Relaxed structures from a DFT study of EtSH adsorbed on bare Cu(100)

They can include metastable forms and reference structures, such as a clean host or a free molecule. Learned potentials proposed many of the starting structures, and made any amorphous part.

A slab (C2Cu64H6S), relaxed in r2SCAN+rVV10 with the first 32 atoms held:
73
Lattice="10.07 0 0 0 10.07 0 0 0 26" pbc="T T F"
Cu 1.259 1.259 5
Cu 3.776 1.259 5
Cu 6.294 1.259 5
Cu 8.811 1.259 5
Cu 1.259 3.776 5
Cu 3.776 3.776 5
Cu 6.294 3.776 5
Cu 8.811 3.776 5
Cu 1.259 6.294 5
Cu 3.776 6.294 5
Cu 6.294 6.294 5
Cu 8.811 6.294 5
Cu 1.259 8.811 5
Cu 3.776 8.811 5
Cu 6.294 8.811 5
Cu 8.811 8.811 5
Cu 0 0 6.78
Cu 2.518 0 6.78
Cu 5.035 0 6.78
Cu 7.553 0 6.78
Cu 0 2.518 6.78
Cu 2.518 2.518 6.78
Cu 5.035 2.518 6.78
Cu 7.553 2.518 6.78
Cu 0 5.035 6.78
Cu 2.518 5.035 6.78
Cu 5.035 5.035 6.78
Cu 7.553 5.035 6.78
Cu 0 7.553 6.78
Cu 2.518 7.553 6.78
Cu 5.035 7.553 6.78
Cu 7.553 7.553 6.78
Cu 1.257 1.259 8.576
Cu 3.77 1.259 8.562
Cu 6.3 1.259 8.562
Cu 8.813 1.259 8.576
Cu 1.255 3.768 8.564
Cu 3.788 3.789 8.589
Cu 6.285 3.789 8.589
Cu 8.815 3.769 8.566
Cu 1.258 6.294 8.561
Cu 3.794 6.293 8.596
Cu 6.279 6.293 8.598
Cu 8.811 6.294 8.564
Cu 1.255 8.82 8.564
Cu 3.788 8.798 8.588
Cu 6.283 8.797 8.589
Cu 8.813 8.819 8.566
Cu 5.034 0.031 10.307
Cu 0 2.521 10.315
Cu 2.522 2.519 10.307
Cu 5.035 2.485 10.307
Cu 7.549 2.518 10.306
Cu 0.002 5.038 10.306
Cu 2.486 5.029 10.29
Cu 7.587 5.03 10.298
Cu 0 7.551 10.306
Cu 2.482 7.559 10.288
Cu 7.586 7.557 10.297
Cu 0.001 10.067 10.315
Cu 2.522 10.068 10.305
Cu 7.548 10.069 10.306
Cu 5.041 4.952 10.412
Cu 5.036 7.633 10.414
S 5.019 6.312 12.263
H 2.784 6.152 12.917
H 6.074 6.43 13.102
H 3.338 8.571 13.229
C 3.664 6.457 13.49
C 3.526 7.861 14.038
H 3.853 5.706 14.258
H 4.427 8.175 14.568
H 2.686 7.903 14.734

A slab (C2Cu64H6S), relaxed in r2SCAN+rVV10 with the first 32 atoms held:
73
Lattice="10.07 0 0 0 10.07 0 0 0 26" pbc="T T F"
Cu 1.259 1.259 5
Cu 3.776 1.259 5
Cu 6.294 1.259 5
Cu 8.811 1.259 5
Cu 1.259 3.776 5
Cu 3.776 3.776 5
Cu 6.294 3.776 5
Cu 8.811 3.776 5
Cu 1.259 6.294 5
Cu 3.776 6.294 5
Cu 6.294 6.294 5
Cu 8.811 6.294 5
Cu 1.259 8.811 5
Cu 3.776 8.811 5
Cu 6.294 8.811 5
Cu 8.811 8.811 5
Cu 0 0 6.78
Cu 2.518 0 6.78
Cu 5.035 0 6.78
Cu 7.553 0 6.78
Cu 0 2.518 6.78
Cu 2.518 2.518 6.78
Cu 5.035 2.518 6.78
Cu 7.553 2.518 6.78
Cu 0 5.035 6.78
Cu 2.518 5.035 6.78
Cu 5.035 5.035 6.78
Cu 7.553 5.035 6.78
Cu 0 7.553 6.78
Cu 2.518 7.553 6.78
Cu 5.035 7.553 6.78
Cu 7.553 7.553 6.78
Cu 1.255 1.254 8.57
Cu 3.771 1.258 8.566
Cu 6.298 1.259 8.566
Cu 8.815 1.256 8.573
Cu 1.261 3.772 8.568
Cu 3.789 3.79 8.59
Cu 6.279 3.794 8.596
Cu 8.812 3.773 8.569
Cu 1.261 6.298 8.569
Cu 3.791 6.283 8.591
Cu 6.282 6.283 8.594
Cu 8.811 6.297 8.57
Cu 1.255 8.815 8.572
Cu 3.773 8.81 8.57
Cu 6.297 8.809 8.571
Cu 8.815 8.814 8.573
Cu 0 0 10.316
Cu 2.52 0 10.311
Cu 5.035 0.003 10.308
Cu 7.55 0.001 10.31
Cu 0 2.52 10.31
Cu 2.513 2.513 10.3
Cu 5.032 2.485 10.294
Cu 7.551 2.516 10.298
Cu 0.006 5.035 10.31
Cu 2.489 5.033 10.299
Cu 7.587 5.034 10.305
Cu 0.001 7.55 10.31
Cu 2.513 7.554 10.302
Cu 5.032 7.587 10.309
Cu 7.556 7.555 10.303
Cu 5.047 5.037 10.444
S 4.836 5.234 12.734
H 7.227 3.53 12.759
H 3.491 5.178 12.834
H 4.802 2.824 12.858
C 5.198 3.608 13.513
C 6.692 3.466 13.714
H 6.913 2.489 14.147
H 7.084 4.239 14.376
H 4.66 3.588 14.461

A slab (C2Cu64H6S), relaxed in r2SCAN+rVV10 with the first 32 atoms held:
73
Lattice="10.07 0 0 0 10.07 0 0 0 26" pbc="T T F"
Cu 1.259 1.259 5
Cu 3.776 1.259 5
Cu 6.294 1.259 5
Cu 8.811 1.259 5
Cu 1.259 3.776 5
Cu 3.776 3.776 5
Cu 6.294 3.776 5
Cu 8.811 3.776 5
Cu 1.259 6.294 5
Cu 3.776 6.294 5
Cu 6.294 6.294 5
Cu 8.811 6.294 5
Cu 1.259 8.811 5
Cu 3.776 8.811 5
Cu 6.294 8.811 5
Cu 8.811 8.811 5
Cu 0 0 6.78
Cu 2.518 0 6.78
Cu 5.035 0 6.78
Cu 7.553 0 6.78
Cu 0 2.518 6.78
Cu 2.518 2.518 6.78
Cu 5.035 2.518 6.78
Cu 7.553 2.518 6.78
Cu 0 5.035 6.78
Cu 2.518 5.035 6.78
Cu 5.035 5.035 6.78
Cu 7.553 5.035 6.78
Cu 0 7.553 6.78
Cu 2.518 7.553 6.78
Cu 5.035 7.553 6.78
Cu 7.553 7.553 6.78
Cu 1.256 1.259 8.568
Cu 3.781 1.258 8.567
Cu 6.298 1.256 8.572
Cu 8.808 1.255 8.571
Cu 1.274 3.791 8.594
Cu 3.764 3.791 8.596
Cu 6.293 3.775 8.57
Cu 8.812 3.774 8.567
Cu 1.272 6.281 8.591
Cu 3.762 6.278 8.597
Cu 6.291 6.297 8.571
Cu 8.812 6.299 8.568
Cu 1.254 8.81 8.567
Cu 3.781 8.809 8.567
Cu 6.298 8.814 8.573
Cu 8.806 8.817 8.57
Cu 0.003 0.002 10.31
Cu 5.033 0.001 10.308
Cu 7.553 0.001 10.316
Cu 2.522 2.483 10.297
Cu 5.04 2.517 10.3
Cu 7.554 2.521 10.31
Cu 10.067 2.517 10.297
Cu 5.067 5.033 10.309
Cu 7.555 5.035 10.309
Cu 10.037 5.037 10.299
Cu 2.517 7.582 10.299
Cu 5.036 7.555 10.303
Cu 7.553 7.551 10.31
Cu 10.065 7.56 10.299
Cu 2.517 10.064 10.304
Cu 2.52 5.022 10.454
H 2.864 2.316 12.691
S 2.438 5.228 12.756
H 0.685 3.576 12.852
H 1.448 6.139 12.857
C 1.528 3.817 13.506
C 2.466 2.639 13.662
H 1.925 1.792 14.086
H 3.311 2.878 14.309
H 1.154 4.165 14.469

A slab (C2Cu64H6S), relaxed in r2SCAN+rVV10 with the first 32 atoms held:
73
Lattice="10.07 0 0 0 10.07 0 0 0 26" pbc="T T F"
Cu 1.259 1.259 5
Cu 3.776 1.259 5
Cu 6.294 1.259 5
Cu 8.811 1.259 5
Cu 1.259 3.776 5
Cu 3.776 3.776 5
Cu 6.294 3.776 5
Cu 8.811 3.776 5
Cu 1.259 6.294 5
Cu 3.776 6.294 5
Cu 6.294 6.294 5
Cu 8.811 6.294 5
Cu 1.259 8.811 5
Cu 3.776 8.811 5
Cu 6.294 8.811 5
Cu 8.811 8.811 5
Cu 0 0 6.78
Cu 2.518 0 6.78
Cu 5.035 0 6.78
Cu 7.553 0 6.78
Cu 0 2.518 6.78
Cu 2.518 2.518 6.78
Cu 5.035 2.518 6.78
Cu 7.553 2.518 6.78
Cu 0 5.035 6.78
Cu 2.518 5.035 6.78
Cu 5.035 5.035 6.78
Cu 7.553 5.035 6.78
Cu 0 7.553 6.78
Cu 2.518 7.553 6.78
Cu 5.035 7.553 6.78
Cu 7.553 7.553 6.78
Cu 1.259 1.256 8.567
Cu 3.789 1.268 8.592
Cu 6.282 1.269 8.591
Cu 8.812 1.256 8.568
Cu 1.258 3.781 8.566
Cu 3.792 3.761 8.595
Cu 6.282 3.763 8.591
Cu 8.811 3.78 8.568
Cu 1.256 6.297 8.573
Cu 3.773 6.294 8.568
Cu 6.298 6.293 8.569
Cu 8.815 6.297 8.573
Cu 1.254 8.807 8.57
Cu 3.775 8.817 8.575
Cu 6.296 8.816 8.573
Cu 8.815 8.807 8.571
Cu -0.001 0.003 10.31
Cu 0.001 2.518 10.309
Cu 2.485 2.52 10.299
Cu 7.586 2.518 10.301
Cu 0 5.032 10.312
Cu 2.514 5.034 10.298
Cu 7.555 5.035 10.303
Cu 5.035 5.065 10.304
Cu 0 7.553 10.316
Cu 2.52 7.552 10.308
Cu 5.035 7.552 10.307
Cu 7.55 7.552 10.309
Cu 5.038 10.038 10.319
Cu 2.507 10.067 10.3
Cu 7.56 10.068 10.301
Cu 5.041 2.539 10.434
S 5.039 1.948 12.647
H 4.514 4.934 12.661
H 6.236 2.362 13.114
H 3.012 2.998 13.178
C 3.996 3.08 13.648
C 4.487 4.509 13.672
H 5.49 4.584 14.097
H 3.811 5.126 14.269
H 3.936 2.647 14.647

A slab (C2Cu64H6S), relaxed in rev-vdW-DF2 with the first 32 atoms held:
73
Lattice="10.204 0 0 0 10.204 0 0 0 26.3458" pbc="T T F"
Cu 1.276 1.276 5.066
Cu 3.826 1.276 5.066
Cu 6.378 1.276 5.066
Cu 8.928 1.276 5.066
Cu 1.276 3.826 5.066
Cu 3.826 3.826 5.066
Cu 6.378 3.826 5.066
Cu 8.928 3.826 5.066
Cu 1.276 6.378 5.066
Cu 3.826 6.378 5.066
Cu 6.378 6.378 5.066
Cu 8.928 6.378 5.066
Cu 1.276 8.928 5.066
Cu 3.826 8.928 5.066
Cu 6.378 8.928 5.066
Cu 8.928 8.928 5.066
Cu 0 0 6.87
Cu 2.551 0 6.87
Cu 5.102 0 6.87
Cu 7.653 0 6.87
Cu 0 2.551 6.87
Cu 2.551 2.551 6.87
Cu 5.102 2.551 6.87
Cu 7.653 2.551 6.87
Cu 0 5.102 6.87
Cu 2.551 5.102 6.87
Cu 5.102 5.102 6.87
Cu 7.653 5.102 6.87
Cu 0 7.653 6.87
Cu 2.551 7.653 6.87
Cu 5.102 7.653 6.87
Cu 7.653 7.653 6.87
Cu 1.274 1.276 8.685
Cu 3.82 1.277 8.672
Cu 6.384 1.276 8.672
Cu 8.931 1.276 8.685
Cu 1.272 3.818 8.674
Cu 3.836 3.839 8.698
Cu 6.369 3.839 8.698
Cu 8.932 3.819 8.676
Cu 1.274 6.376 8.67
Cu 3.846 6.377 8.707
Cu 6.361 6.378 8.71
Cu 8.929 6.377 8.673
Cu 1.272 8.938 8.673
Cu 3.839 8.916 8.696
Cu 6.368 8.916 8.697
Cu 8.931 8.936 8.676
Cu 5.101 0.035 10.44
Cu 5.102 2.521 10.442
Cu 0 2.554 10.449
Cu 2.554 2.552 10.442
Cu 7.65 2.552 10.441
Cu 0.001 5.104 10.44
Cu 2.521 5.097 10.424
Cu 7.685 5.097 10.43
Cu 0.001 7.652 10.44
Cu 2.518 7.658 10.417
Cu 7.688 7.657 10.428
Cu 0.001 10.201 10.448
Cu 2.555 10.201 10.439
Cu 7.649 10.203 10.44
Cu 5.105 5.019 10.537
Cu 5.106 7.741 10.539
S 5.1 6.421 12.421
H 2.856 6.381 13.117
H 6.179 6.566 13.245
H 3.541 8.79 13.382
C 3.765 6.655 13.676
C 3.705 8.077 14.203
H 3.932 5.904 14.46
H 4.632 8.356 14.725
H 2.87 8.173 14.914

A slab (C2Cu64H6S), relaxed in vdW-DF2 with the first 32 atoms held:
73
Lattice="10.6168 0 0 0 10.6168 0 0 0 27.4118" pbc="T T F"
Cu 1.327 1.327 5.271
Cu 3.981 1.327 5.271
Cu 6.636 1.327 5.271
Cu 9.289 1.327 5.271
Cu 1.327 3.981 5.271
Cu 3.981 3.981 5.271
Cu 6.636 3.981 5.271
Cu 9.289 3.981 5.271
Cu 1.327 6.636 5.271
Cu 3.981 6.636 5.271
Cu 6.636 6.636 5.271
Cu 9.289 6.636 5.271
Cu 1.327 9.289 5.271
Cu 3.981 9.289 5.271
Cu 6.636 9.289 5.271
Cu 9.289 9.289 5.271
Cu 0 0 7.148
Cu 2.655 0 7.148
Cu 5.308 0 7.148
Cu 7.963 0 7.148
Cu 0 2.655 7.148
Cu 2.655 2.655 7.148
Cu 5.308 2.655 7.148
Cu 7.963 2.655 7.148
Cu 0 5.308 7.148
Cu 2.655 5.308 7.148
Cu 5.308 5.308 7.148
Cu 7.963 5.308 7.148
Cu 0 7.963 7.148
Cu 2.655 7.963 7.148
Cu 5.308 7.963 7.148
Cu 7.963 7.963 7.148
Cu 1.324 1.331 9.03
Cu 3.974 1.329 9.02
Cu 6.644 1.329 9.019
Cu 9.295 1.332 9.029
Cu 1.322 3.977 9.03
Cu 3.975 3.984 9.023
Cu 6.644 3.983 9.021
Cu 9.294 3.979 9.031
Cu 1.327 6.631 9.023
Cu 9.29 6.63 9.023
Cu 1.325 9.296 9.02
Cu 9.291 9.295 9.022
Cu 4 6.654 9.063
Cu 6.615 6.656 9.063
Cu 4 9.268 9.06
Cu 6.619 9.27 9.057
Cu 2.652 0 10.843
Cu 5.31 0.043 10.822
Cu 7.969 0.002 10.841
Cu 5.309 2.654 10.845
Cu 2.648 5.306 10.843
Cu 5.313 5.26 10.834
Cu 7.966 5.308 10.847
Cu 2.608 7.968 10.837
Cu 8.005 7.964 10.839
Cu 0.001 2.654 10.86
Cu 2.656 2.653 10.853
Cu 7.962 2.654 10.852
Cu -0.001 5.311 10.854
Cu 10.615 7.963 10.853
Cu 0.002 10.615 10.855
Cu 5.315 7.99 11.018
H 5.474 0.061 13.386
S 5.236 7.604 13.478
H 6.515 7.814 13.867
H 3.507 9.182 13.927
C 4.472 9.039 14.417
C 5.307 10.32 14.406
H 6.28 10.165 14.878
H 4.78 0.489 14.955
H 4.296 8.681 15.431
